Relaxed structures: R-3m KNdS2(10-14) on Fd-3m Ge(110)

2 cells of KNdS2(10-14) on 3 of Ge(110), with [1-210] along [1-10]; the film is strained by −2.9% and −4.1% in the plane and +1.9% along its normal. The learned potential PET-MAD placed the film on the substrate, for up to three pairs of terminations. DFT then relaxed up to 6 Å on each side of the interface, with the rest of the substrate held and the rest of the film rigid, and the same atoms of each slab alone.

The interface (66 Ge, 6 H, 12 K, 12 Nd and 24 S atoms), relaxed in r2SCAN+rVV10:
120
Lattice="4.0008 0 0 0 16.974 0 0 0 53.76" pbc="T T F"
H 0.011 1.942 6.788
H 2.002 5.136 6.784
H 0.011 7.6 6.788
H 2.002 10.793 6.784
H 0.011 13.258 6.788
H 2.002 16.451 6.784
Ge 0.004 2.852 8.03
Ge 2.004 4.229 8.029
Ge 0.004 8.509 8.03
Ge 2.004 9.887 8.029
Ge 0.004 14.168 8.03
Ge 2.004 15.545 8.029
Ge 2.004 0.001 10.001
Ge 0.004 1.418 10.001
Ge 2.004 5.659 10.001
Ge 0.004 7.076 10.001
Ge 2.004 11.317 10.001
Ge 0.004 12.734 10.001
Ge 0.002 2.829 12.003
Ge 2.003 4.246 12.003
Ge 0.002 8.487 12.003
Ge 2.003 9.904 12.003
Ge 0.002 14.145 12.003
Ge 2.003 15.562 12.003
Ge 2 0 14.004
Ge 0 1.415 14.004
Ge 2 5.658 14.004
Ge 0 7.072 14.004
Ge 2 11.316 14.004
Ge 0 12.73 14.004
Ge 0 2.829 16.004
Ge 2 4.244 16.004
Ge 0 8.487 16.004
Ge 2 9.902 16.004
Ge 0 14.145 16.004
Ge 2 15.559 16.004
Ge 2 0 18.005
Ge 0 1.415 18.005
Ge 2 5.658 18.005
Ge 0 7.072 18.005
Ge 2 11.316 18.005
Ge 0 12.73 18.005
Ge 0 2.829 20.005
Ge 2 4.244 20.005
Ge 0 8.487 20.005
Ge 2 9.902 20.005
Ge 0 14.145 20.005
Ge 2 15.559 20.005
Ge 2 0 22.005
Ge 0 1.415 22.005
Ge 2 5.658 22.005
Ge 0 7.072 22.005
Ge 2 11.316 22.005
Ge 0 12.73 22.005
Ge 0.019 2.853 23.982
Ge 2.01 4.265 24.027
Ge 3.997 8.463 24.03
Ge 2.004 9.886 23.998
Ge 0.006 14.138 24.036
Ge 2.008 15.551 24
Ge 2.089 0.047 25.928
Ge 0.057 1.464 25.967
Ge 3.933 7.029 26.023
Ge 2.018 11.349 26.009
Ge 1.933 5.597 26.115
Ge 0.044 12.761 26.103
Ge 1.866 9.494 27.523
Ge 0.366 14.414 27.948
Ge 1.86 3.949 27.98
Ge 2.296 15.916 28.088
Ge 3.906 2.491 28.178
Ge 3.86 8.283 28.199
S 1.412 5.008 30.136
S 0.877 13.418 30.137
K 3.164 10.963 30.484
Nd 3.374 6.842 30.92
Nd 2.964 15.351 30.95
K 3.006 2.55 31.217
S 0.953 0.229 31.441
S 1.349 8.743 31.383
S 3.221 6.521 33.769
S 3.085 14.997 33.821
K 1.134 12.71 34.131
Nd 1.207 8.501 34.153
Nd 1.098 16.949 34.185
K 1.171 4.274 34.282
S 3.114 1.968 34.421
S 3.192 10.442 34.417
S 1.155 8.38 37.044
S 1.155 16.867 37.044
Nd 3.153 1.905 37.253
K 3.153 6.149 37.252
Nd 3.153 10.392 37.253
K 3.153 14.636 37.252
S 1.151 3.92 37.465
S 1.151 12.407 37.465
S 3.155 1.829 40.115
S 3.155 10.316 40.115
Nd 1.153 3.84 40.324
K 1.153 8.085 40.323
Nd 1.153 12.327 40.324
K 1.153 16.572 40.323
S 3.151 5.855 40.536
S 3.151 14.342 40.536
S 1.155 3.893 43.258
S 1.155 12.38 43.258
K 3.155 1.651 43.467
Nd 3.154 5.86 43.464
K 3.155 10.138 43.467
Nd 3.154 14.347 43.464
S 1.152 7.875 43.602
S 1.152 16.362 43.602
S 3.158 5.977 46.359
Nd 1.154 8.002 46.428
S 3.158 14.464 46.359
Nd 1.154 16.489 46.428
S 3.156 1.377 46.735
K 1.158 3.67 46.667
S 3.156 9.864 46.735
K 1.158 12.157 46.667

The strained slab of R-3m KNdS2(10-14) alone (12 K, 12 Nd and 24 S atoms), relaxed in r2SCAN+rVV10:
48
Lattice="4.0008 0 0 0 16.974 0 0 0 30.24" pbc="T T F"
K 3.2 2.306 7.263
S 1.199 4.644 7.266
K 3.2 10.793 7.256
S 1.199 13.131 7.266
Nd 3.2 6.473 7.649
S 1.199 8.464 7.646
Nd 3.2 14.959 7.649
S 1.199 16.95 7.646
S 3.199 6.59 10.392
S 3.199 15.076 10.392
Nd 1.199 0.091 10.504
K 1.199 4.284 10.508
Nd 1.199 8.579 10.504
K 1.199 12.77 10.507
S 3.199 2.019 10.713
S 3.199 10.506 10.714
S 1.2 0.023 13.375
S 1.2 8.51 13.375
Nd 3.198 2.035 13.585
K 3.199 6.279 13.584
Nd 3.198 10.522 13.585
K 3.199 14.766 13.584
S 1.196 4.05 13.797
S 1.196 12.537 13.797
S 3.2 1.958 16.447
S 3.2 10.445 16.447
Nd 1.198 3.97 16.656
K 1.198 8.214 16.655
Nd 1.198 12.457 16.656
K 1.198 16.701 16.655
S 3.197 5.985 16.868
S 3.197 14.472 16.868
S 1.2 4.022 19.59
S 1.2 12.509 19.59
K 3.201 1.781 19.798
Nd 3.199 5.99 19.796
K 3.201 10.268 19.798
Nd 3.199 14.477 19.796
S 1.197 8.005 19.934
S 1.197 16.492 19.934
S 3.204 6.107 22.691
S 3.204 14.594 22.691
Nd 1.199 8.132 22.76
Nd 1.199 16.619 22.76
K 1.204 3.8 22.999
K 1.204 12.287 22.999
S 3.201 1.507 23.066
S 3.201 9.994 23.066
